Relaxed structures: Pm-3m Ca3BiN(110) on P63/mmc LiNbO2(0001)

2 cells of Ca3BiN(110) on 10 of LiNbO2(0001), with [001] along [01-10]; the film is strained by +5.0% and +2.9% in the plane and −1.3% along its normal. The learned potential PET-MAD placed the film on the substrate, for up to three pairs of terminations. DFT then relaxed up to 6 Å on each side of the interface, with the rest of the substrate held and the rest of the film rigid, and the same atoms of each slab alone.

The strained slab of Pm-3m Ca3BiN(110) alone (14 Bi, 42 Ca and 14 N atoms), relaxed in r2SCAN+rVV10:
70
Lattice="-4.3442 -2.5081 0 7.2404 -12.5407 0 0 0 36" pbc="T T F"
Ca 5.701 -10.301 6.513
Ca 2.081 -4.031 6.514
Bi 2.756 -10.216 7.793
Bi -0.864 -3.946 7.793
Ca 4.541 -13.309 7.89
N 6.575 -11.814 7.875
Ca 0.922 -7.039 7.89
N 2.954 -5.544 7.874
Ca 4.023 -7.395 9.277
Ca 0.403 -1.124 9.276
Ca 5.805 -10.482 9.668
Ca 2.185 -4.211 9.668
Bi 4.524 -13.279 11.213
Ca 2.665 -10.058 11.201
N 4.854 -8.834 11.198
Bi 0.904 -7.009 11.213
Ca -0.955 -3.788 11.201
N 1.234 -2.564 11.198
Ca 5.754 -10.393 12.894
Ca 3.944 -7.258 12.894
Ca 2.134 -4.122 12.894
Ca 0.323 -0.987 12.894
Ca 4.487 -13.214 14.595
N 6.659 -11.96 14.595
Bi 2.676 -10.079 14.595
Ca 0.866 -6.944 14.595
N 3.038 -5.69 14.595
Bi -0.944 -3.809 14.595
Ca 5.754 -10.393 16.297
Ca 3.944 -7.258 16.297
Ca 2.134 -4.122 16.297
Ca 0.323 -0.987 16.297
Bi 4.487 -13.214 17.999
Ca 2.676 -10.079 17.999
N 4.849 -8.825 17.999
Bi 0.866 -6.944 17.999
Ca -0.944 -3.809 17.999
N 1.228 -2.555 17.999
Ca 5.754 -10.393 19.7
Ca 3.944 -7.258 19.7
Ca 2.134 -4.122 19.7
Ca 0.323 -0.987 19.7
Ca 4.487 -13.214 21.402
N 6.659 -11.96 21.402
Bi 2.676 -10.079 21.402
Ca 0.866 -6.944 21.402
N 3.038 -5.69 21.402
Bi -0.944 -3.809 21.402
Ca 5.754 -10.393 23.103
Ca 3.944 -7.258 23.103
Ca 2.134 -4.122 23.103
Ca 0.323 -0.987 23.103
Bi 4.524 -13.28 24.763
Ca 2.665 -10.054 24.79
N 4.851 -8.826 24.77
Bi 0.904 -7.01 24.763
Ca -0.955 -3.784 24.79
N 1.23 -2.556 24.77
Ca 5.801 -10.472 26.318
Ca 2.181 -4.202 26.318
Ca 4.019 -7.383 26.712
Ca 0.399 -1.113 26.712
Ca 4.549 -13.314 28.106
N 6.574 -11.818 28.113
Ca 0.929 -7.043 28.106
N 2.954 -5.547 28.113
Bi 2.744 -10.195 28.2
Bi -0.876 -3.924 28.2
Ca 5.709 -10.317 29.483
Ca 2.089 -4.047 29.483
